Relaxed structures: In0.375Ga0.625As0.3125Sb0.6875/In0.25Al0.75As0.75Sb0.25 on In0.625Al0.375As(001)

Each layer is strained to the substrate's lattice, and an alloy is one quasirandom cell.

Bulk In0.375Ga0.625As0.3125Sb0.6875, strained in its (001) plane (5 As, 10 Ga, 6 In and 11 Sb atoms), relaxed in r2SCAN+rVV10:
32
Lattice="8.3835 0 0 0 8.3835 0 0 0 12.6344" pbc="T T T"
Ga 4.19 0.105 0.634
Ga 4.177 4.103 0.639
Ga 0.016 4.217 0.71
In 8.379 8.36 0.699
Sb 2.108 4.217 2.227
Sb 6.28 4.217 2.224
Sb 2.203 8.349 2.343
Sb 6.176 8.35 2.344
Ga 2.156 6.229 3.87
Ga 6.23 6.242 3.887
In 2.04 2.145 4.031
In 6.353 2.131 4.051
Sb 0.014 6.27 5.391
Sb 4.18 6.148 5.529
As 0.018 2.129 5.645
Sb 4.184 2.203 5.737
In 0.096 0.038 7.172
In 4.099 8.312 7.236
In 0.003 4.171 7.265
Ga 4.187 4.226 7.334
As 2.199 4.198 8.779
As 6.182 4.181 8.779
As 2.094 0.019 8.884
Sb 6.295 0.005 8.87
Ga 2.204 2.139 10.236
Ga 6.254 6.16 10.224
Ga 2.131 6.27 10.152
Ga 6.163 2.213 10.303
Sb 0.007 2.206 11.708
Sb 0.017 6.178 11.669
As 4.172 2.12 11.787
Sb 4.177 6.284 11.792

A superlattice of the two layers (20 Al, 23 As, 15 Ga, 13 In and 25 Sb atoms), relaxed in r2SCAN:
96
Lattice="8.3835 0 0 0 8.3835 0 0 0 36.4886" pbc="T T T"
Ga 4.241 4.211 0.604
Ga 4.198 8.378 0.609
Ga 8.341 4.248 0.753
In 0.019 8.34 0.802
Sb 2.125 4.251 2.173
Sb 6.26 4.244 2.287
Sb 2.254 8.317 2.375
Sb 6.156 8.316 2.366
Ga 2.163 6.203 3.892
Ga 6.229 6.25 3.947
In 2.076 2.173 3.99
In 6.331 2.114 4.053
Sb 0.025 6.27 5.416
As 0.036 2.126 5.606
Sb 4.173 6.141 5.564
Sb 4.177 2.205 5.75
In 0.099 0.053 7.173
In 4.092 8.316 7.247
In 0.004 4.155 7.26
Ga 4.187 4.221 7.354
As 2.196 4.193 8.784
As 6.184 4.175 8.783
As 2.091 0.026 8.891
Sb 6.294 0.008 8.879
Ga 2.133 6.272 10.148
Ga 2.205 2.141 10.241
Ga 6.248 6.154 10.232
Ga 6.161 2.218 10.313
Sb 0.012 2.22 11.7
Sb 0.023 6.167 11.658
As 4.164 2.128 11.798
Sb 4.166 6.285 11.807
Ga 4.186 0.117 13.279
Ga 4.147 4.103 13.3
Ga 0.048 4.219 13.346
In 8.365 8.362 13.289
Sb 6.292 4.218 14.818
Sb 2.093 4.215 14.939
Sb 2.163 8.364 14.95
Sb 6.195 8.363 14.96
Ga 6.253 6.234 16.461
Ga 2.114 6.29 16.522
In 1.976 2.094 16.716
In 6.383 2.157 16.653
Sb 4.209 6.237 18.084
Sb 8.35 6.285 18.064
Sb 4.204 2.134 18.316
As 8.344 2.109 18.386
Al 8.262 0.03 19.694
Al 8.374 4.17 19.726
Al 4.312 8.318 19.681
Al 4.177 4.249 19.818
As 6.287 4.222 21.114
Sb 2.126 8.34 21.137
As 2.077 4.222 21.151
As 6.254 8.35 21.173
Al 6.185 2.13 22.463
Al 6.21 6.246 22.549
Al 2.204 2.193 22.558
Al 2.179 6.178 22.659
Sb 8.356 2.039 23.95
As 4.226 2.228 23.958
As 4.23 6.14 24.041
Sb 8.349 6.328 24.09
In 4.264 0.024 25.427
Al 4.219 4.144 25.545
Al 8.257 0.047 25.63
In 0 4.127 25.733
Sb 2.038 0.09 27.083
As 6.315 0.107 27.093
As 2.249 4.082 27.089
As 6.151 4.082 27.08
Al 6.27 2.12 28.54
In 6.277 6.267 28.528
Al 2.125 2.189 28.646
In 2.118 6.197 28.641
As 4.234 2.111 29.964
As 8.352 2.152 29.967
As 8.348 6.246 30.148
As 4.238 6.276 30.149
Al 4.284 0.045 31.338
Al 8.285 0.042 31.355
Al 4.229 4.149 31.394
Al 8.355 4.157 31.48
Sb 2.116 0.029 32.814
As 6.26 0.031 32.798
As 2.156 4.159 32.764
As 6.239 4.16 32.818
Al 6.172 6.285 34.131
Al 6.187 2.098 34.203
Al 2.237 6.166 34.209
Al 2.217 2.217 34.285
Sb 8.374 6.212 35.569
As 4.225 2.108 35.72
Sb 8.37 2.182 35.685
As 4.228 6.284 35.67
